Relaxed structures: Fm-3m PbS(110) on Pm-3m Ca3PN(110)

4 cells of PbS(110) on 3 of Ca3PN(110), with [1-10] along [1-11]; the film is strained by −3.2% and −3.2% in the plane and +3.0% along its normal. The learned potential PET-MAD placed the film on the substrate, for up to three pairs of terminations. DFT then relaxed up to 6 Å on each side of the interface, with the rest of the substrate held and the rest of the film rigid, and the same atoms of each slab alone.

The interface (63 Ca, 21 N, 21 P, 44 Pb and 44 S atoms), relaxed in r2SCAN+rVV10:
193
Lattice="4.6974 6.6432 0 -9.3948 6.6432 0 0 0 60.48" pbc="T T F"
Ca -7.052 5.434 7.24
Ca -2.354 5.434 7.24
Ca 2.343 5.434 7.24
Ca -0.003 3.083 8.275
N -2.353 3.471 8.301
N 2.345 3.471 8.301
Ca -4.7 9.726 8.275
Ca -0.003 9.726 8.275
N -2.353 10.114 8.301
P -4.705 6.525 8.586
P -0.007 6.525 8.586
P -4.705 13.168 8.586
Ca -7.046 8.063 9.763
Ca -2.349 8.063 9.763
Ca 2.348 8.064 9.763
Ca -2.349 4.696 10.267
Ca 2.348 4.696 10.267
Ca -2.349 11.339 10.267
Ca 0 0.044 11.667
P -0.007 3.273 11.729
N -7.048 6.624 11.656
N -2.351 6.624 11.656
N 2.346 6.624 11.656
Ca -4.698 6.687 11.667
Ca 0 6.687 11.667
P -4.704 9.916 11.729
P -0.007 9.916 11.729
Ca -2.349 1.661 13.311
Ca -7.046 4.982 13.311
Ca -2.349 4.982 13.311
Ca 2.349 4.982 13.311
Ca -7.046 8.304 13.311
Ca -2.349 8.304 13.311
P 0 0 14.971
Ca -4.697 3.322 14.971
N -2.349 3.322 14.971
Ca 0 3.322 14.971
N 2.349 3.322 14.971
P -4.697 6.643 14.971
P 0 6.643 14.971
Ca -4.697 9.965 14.971
N -2.349 9.965 14.971
Ca -2.349 1.661 16.632
Ca -7.046 4.982 16.632
Ca -2.349 4.982 16.632
Ca 2.349 4.982 16.632
Ca -7.046 8.304 16.632
Ca -2.349 8.304 16.632
Ca 0 0 18.293
P -4.697 3.322 18.293
P 0 3.322 18.293
N -7.046 6.643 18.293
Ca -4.697 6.643 18.293
N -2.349 6.643 18.293
Ca 0 6.643 18.293
N 2.349 6.643 18.293
P -4.697 9.965 18.293
Ca -2.349 1.661 19.954
Ca -7.046 4.982 19.954
Ca -2.349 4.982 19.954
Ca 2.349 4.982 19.954
Ca -7.046 8.304 19.954
Ca -2.349 8.304 19.954
P 0 0 21.615
Ca -4.697 3.322 21.615
N -2.349 3.322 21.615
Ca 0 3.322 21.615
N 2.349 3.322 21.615
P -4.697 6.643 21.615
P 0 6.643 21.615
Ca -4.697 9.965 21.615
N -2.349 9.965 21.615
Ca -2.349 1.661 23.275
Ca -7.046 4.982 23.275
Ca -2.349 4.982 23.275
Ca 2.349 4.982 23.275
Ca -7.046 8.304 23.275
Ca -2.349 8.304 23.275
Ca 0.009 0.231 24.829
P -4.602 3.307 24.822
P -4.708 9.905 24.772
P 0.024 3.336 24.93
Ca -4.744 6.413 24.935
N -7.083 6.601 24.966
N -2.339 6.622 24.96
N 2.367 6.631 24.958
Ca 0.023 6.763 24.994
Ca -2.151 4.836 26.409
Ca 2.711 4.813 26.516
Ca -2.918 11.506 26.57
Ca -6.893 8.155 26.742
Ca -2.724 8.214 26.663
Ca 2.439 8.182 26.674
Ca -4.822 3.503 27.809
P -4.725 6.474 27.942
P 0.017 0.144 27.956
P -0.055 6.916 28.198
N -2.298 3.372 28.277
N -2.484 9.966 28.319
Ca 0.214 3.128 28.381
N 2.485 3.516 28.444
Ca -5.068 9.128 29.375
Ca -2.556 5.308 29.546
Ca -7.094 5.385 29.748
Ca 2.881 5.361 29.784
Pb -1.913 8.492 29.92
Pb 1.934 8.548 29.91
S -4.767 3.593 30.708
S -4.396 11.077 31.39
S -6.433 7.665 31.582
Pb 0.627 2.753 31.873
S -1.542 4.545 31.916
Pb -4.129 6.266 32.135
S 1.77 4.483 33.614
Pb -5.248 9.579 33.635
Pb -3.013 2.933 33.723
Pb -7.77 6.089 33.692
S -0.57 1.264 33.784
Pb -0.518 6.298 33.815
S -2.867 7.906 33.893
S -5.248 4.667 33.986
S -1.738 4.586 35.665
Pb 0.645 2.896 35.849
S -6.507 7.835 35.894
S -4.146 11.184 35.948
Pb 2.949 6.241 36.017
Pb -4.124 6.299 35.982
Pb -1.769 9.576 36.025
S 0.629 7.93 36.088
S -0.574 1.267 38.119
Pb -2.923 2.928 38.119
S -5.272 4.589 38.119
S 1.774 4.589 38.119
Pb -7.62 6.249 38.119
Pb -0.574 6.249 38.119
S -2.923 7.91 38.119
Pb -5.272 9.571 38.119
Pb 0.6 2.928 40.284
S -1.749 4.589 40.284
Pb -4.097 6.249 40.284
Pb 2.949 6.249 40.284
S -6.446 7.91 40.284
S 0.6 7.91 40.284
Pb -1.749 9.571 40.284
S -4.097 11.232 40.284
S -0.574 1.267 42.448
Pb -2.923 2.928 42.448
S -5.272 4.589 42.448
S 1.774 4.589 42.448
Pb -7.62 6.249 42.448
Pb -0.574 6.249 42.448
S -2.923 7.91 42.448
Pb -5.272 9.571 42.448
Pb 0.6 2.928 44.613
S -1.749 4.589 44.613
Pb -4.097 6.249 44.613
Pb 2.949 6.249 44.613
S -6.446 7.91 44.613
S 0.6 7.91 44.613
Pb -1.749 9.571 44.613
S -4.097 11.232 44.613
S -0.574 1.267 46.778
Pb -2.923 2.928 46.778
S -5.272 4.589 46.778
S 1.774 4.589 46.778
Pb -7.62 6.249 46.778
Pb -0.574 6.249 46.778
S -2.923 7.91 46.778
Pb -5.272 9.571 46.778
Pb 0.603 2.929 48.842
S -1.744 4.583 48.816
Pb -4.095 6.251 48.842
Pb 2.952 6.251 48.842
S -6.441 7.905 48.816
S 0.605 7.905 48.816
Pb -1.746 9.572 48.842
S -4.092 11.226 48.816
Pb -2.925 2.929 51.232
Pb -7.623 6.251 51.232
Pb -0.576 6.251 51.232
Pb -5.274 9.572 51.232
S -0.574 1.267 51.326
S -5.271 4.588 51.326
S 1.775 4.588 51.326
S -2.923 7.91 51.326
S -1.748 4.586 53.12
S -6.445 7.908 53.12
S 0.601 7.908 53.12
S -4.097 11.229 53.12
Pb 0.608 2.924 53.209
Pb -4.089 6.246 53.209
Pb 2.957 6.246 53.209
Pb -1.74 9.567 53.209

The strained slab of Fm-3m PbS(110) alone (44 Pb and 44 S atoms), relaxed in r2SCAN+rVV10:
88
Lattice="4.6974 6.6432 0 -9.3948 6.6432 0 0 0 34.56" pbc="T T F"
Pb 0.679 2.867 6.518
Pb -4.016 6.186 6.52
Pb 2.852 6.313 6.519
Pb -1.846 9.634 6.521
S -1.792 4.611 6.622
S -6.486 7.934 6.623
S 0.624 7.885 6.622
S -4.074 11.206 6.625
S -0.58 1.265 8.407
S -5.278 4.586 8.409
S 1.761 4.587 8.407
S -2.937 7.913 8.41
Pb -2.93 2.93 8.515
Pb -7.628 6.252 8.515
Pb -0.59 6.252 8.515
Pb -5.285 9.574 8.517
Pb 0.586 2.935 10.877
S -1.758 4.589 10.911
Pb -4.112 6.257 10.877
Pb 2.942 6.251 10.876
S -6.455 7.908 10.909
S 0.594 7.907 10.91
Pb -1.754 9.572 10.878
S -4.103 11.232 10.908
S -0.586 1.27 12.951
Pb -2.934 2.931 12.951
S -5.283 4.592 12.951
S 1.763 4.592 12.951
Pb -7.632 6.252 12.951
Pb -0.585 6.252 12.951
S -2.934 7.913 12.951
Pb -5.283 9.574 12.951
Pb 0.589 2.931 15.116
S -1.76 4.592 15.116
Pb -4.109 6.252 15.116
Pb 2.938 6.252 15.116
S -6.457 7.913 15.116
S 0.589 7.913 15.116
Pb -1.76 9.574 15.116
S -4.109 11.235 15.116
S -0.586 1.27 17.281
Pb -2.934 2.931 17.281
S -5.283 4.592 17.281
S 1.763 4.592 17.281
Pb -7.632 6.252 17.281
Pb -0.585 6.252 17.281
S -2.934 7.913 17.281
Pb -5.283 9.574 17.281
Pb 0.589 2.931 19.446
S -1.76 4.592 19.446
Pb -4.109 6.252 19.446
Pb 2.938 6.252 19.446
S -6.457 7.913 19.446
S 0.589 7.913 19.446
Pb -1.76 9.574 19.446
S -4.109 11.235 19.446
S -0.586 1.27 21.611
Pb -2.934 2.931 21.611
S -5.283 4.592 21.611
S 1.763 4.592 21.611
Pb -7.632 6.252 21.611
Pb -0.585 6.252 21.611
S -2.934 7.913 21.611
Pb -5.283 9.574 21.611
S -1.755 4.586 23.649
S -6.452 7.908 23.649
S 0.594 7.908 23.649
S -4.104 11.229 23.649
Pb 0.592 2.932 23.675
Pb -4.106 6.254 23.675
Pb 2.94 6.254 23.675
Pb -1.757 9.575 23.675
Pb -2.937 2.932 26.065
Pb -7.634 6.254 26.065
Pb -0.588 6.254 26.065
Pb -5.285 9.575 26.065
S -0.585 1.27 26.159
S -5.283 4.591 26.159
S 1.764 4.591 26.159
S -2.934 7.913 26.159
Pb 0.597 2.927 28.042
S -1.759 4.589 27.953
Pb -4.1 6.249 28.042
Pb 2.946 6.249 28.042
S -6.457 7.911 27.953
S 0.59 7.911 27.953
Pb -1.752 9.57 28.042
S -4.108 11.232 27.953
